Relaxed structures: Fm-3m Ni(111) on R-3m KNdS2(0001)

6 cells of Ni(111) on 2 of KNdS2(0001), with [1-21] along [11-20]; the film is strained by −1.8% and −1.8% in the plane and +2.0% along its normal. The learned potential PET-MAD placed the film on the substrate, for up to three pairs of terminations. DFT then relaxed up to 6 Å on each side of the interface, with the rest of the substrate held and the rest of the film rigid, and the same atoms of each slab alone.

The interface (6 K, 6 Nd, 36 Ni and 12 S atoms), relaxed in r2SCAN+rVV10:
60
Lattice="-2.0861 3.6132 0 -6.2582 -3.6132 0 0 0 48" pbc="T T F"
K -4.202 -0.017 6.655
S -2.113 -1.218 8.431
S -6.242 -1.193 8.495
Nd -2.073 1.212 10.008
Nd -4.189 -2.416 10.089
S -4.151 0.015 11.64
S -0.024 -0.013 11.637
K -6.258 -1.204 13.713
K -2.086 -1.204 13.713
S -4.172 -2.409 15.82
S -2.086 1.204 15.82
Nd -4.172 0 17.358
Nd 0 0 17.358
S -6.258 -1.204 18.895
S -2.086 -1.204 18.895
K -4.172 -2.409 21.002
K -2.086 1.204 21.002
S -6.23 -3.592 23.094
S -4.189 -0.005 23.074
Nd -2.068 -1.189 24.6
Nd -6.268 -1.205 24.684
S -2.104 1.2 26.112
S -4.136 -2.382 26.161
K -4.13 0.029 28.062
Ni -6.599 -1.487 31.16
Ni -4.516 -0.282 31.205
Ni -6.598 0.924 31.166
Ni -2.43 0.921 31.174
Ni -4.517 2.127 31.176
Ni -2.431 3.328 31.154
Ni -5.21 -1.494 33.177
Ni -7.294 -0.288 33.162
Ni -3.121 -0.287 33.184
Ni -5.209 0.919 33.181
Ni -1.035 0.916 33.165
Ni -3.122 2.121 33.17
Ni -5.906 -2.696 35.185
Ni -3.82 -1.49 35.192
Ni -5.907 -0.286 35.189
Ni -1.731 -0.285 35.188
Ni -3.818 0.92 35.191
Ni -1.732 2.123 35.185
Ni -6.603 -1.485 37.206
Ni -4.517 -0.281 37.206
Ni -6.603 0.923 37.206
Ni -2.431 0.923 37.206
Ni -4.517 2.128 37.206
Ni -2.431 3.332 37.206
Ni -5.212 -1.485 39.249
Ni -7.298 -0.281 39.249
Ni -3.126 -0.281 39.249
Ni -5.212 0.923 39.249
Ni -1.04 0.923 39.249
Ni -3.126 2.128 39.249
Ni -5.908 -2.69 41.291
Ni -3.822 -1.485 41.291
Ni -5.908 -0.281 41.291
Ni -1.736 -0.281 41.291
Ni -3.822 0.923 41.291
Ni -1.735 2.128 41.291

The slab of R-3m KNdS2(0001) alone (6 K, 6 Nd and 12 S atoms), relaxed in r2SCAN+rVV10:
24
Lattice="-2.0861 3.6132 0 -6.2582 -3.6132 0 0 0 34.56" pbc="T T F"
K -4.202 -0.017 6.577
S -6.242 -1.193 8.417
S -2.113 -1.218 8.353
Nd -2.073 1.212 9.93
Nd -4.189 -2.416 10.011
S -4.151 0.015 11.562
S -0.024 -0.013 11.559
K -6.258 -1.204 13.635
K -2.086 -1.204 13.635
S -4.172 -2.409 15.742
S -2.086 1.204 15.742
Nd -4.172 0 17.28
Nd 0 0 17.28
S -6.258 -1.204 18.817
S -2.086 -1.204 18.817
K -4.172 -2.409 20.924
K -2.086 1.204 20.924
S -6.234 -3.598 23.046
S -4.197 -0.013 23.032
Nd -2.068 -1.193 24.538
Nd -6.28 -1.216 24.614
S -4.15 -2.395 26.144
S -2.106 1.194 26.082
K -4.138 0.021 27.898

The strained slab of Fm-3m Ni(111) alone (36 Ni atoms), relaxed in r2SCAN+rVV10:
36
Lattice="-2.0861 3.6132 0 -6.2582 -3.6132 0 0 0 24" pbc="T T F"
Ni -6.602 -1.486 6.969
Ni -4.516 -0.281 6.969
Ni -6.602 0.923 6.969
Ni -2.43 0.923 6.969
Ni -4.516 2.127 6.969
Ni -2.43 3.332 6.969
Ni -5.208 -1.491 8.972
Ni -7.294 -0.286 8.972
Ni -3.122 -0.286 8.972
Ni -5.208 0.918 8.972
Ni -1.036 0.918 8.972
Ni -3.122 2.122 8.972
Ni -5.903 -2.696 10.994
Ni -3.817 -1.491 10.994
Ni -5.903 -0.287 10.994
Ni -1.731 -0.287 10.994
Ni -3.817 0.917 10.994
Ni -1.731 2.122 10.994
Ni -6.6 -1.489 13.021
Ni -4.514 -0.285 13.021
Ni -6.6 0.919 13.021
Ni -2.428 0.919 13.021
Ni -4.514 2.124 13.021
Ni -2.428 3.328 13.021
Ni -5.209 -1.489 15.064
Ni -7.295 -0.285 15.064
Ni -3.123 -0.285 15.064
Ni -5.209 0.919 15.064
Ni -1.037 0.919 15.064
Ni -3.123 2.124 15.064
Ni -5.904 -2.694 17.106
Ni -3.818 -1.489 17.106
Ni -5.904 -0.285 17.106
Ni -1.732 -0.285 17.106
Ni -3.818 0.919 17.106
Ni -1.732 2.124 17.106
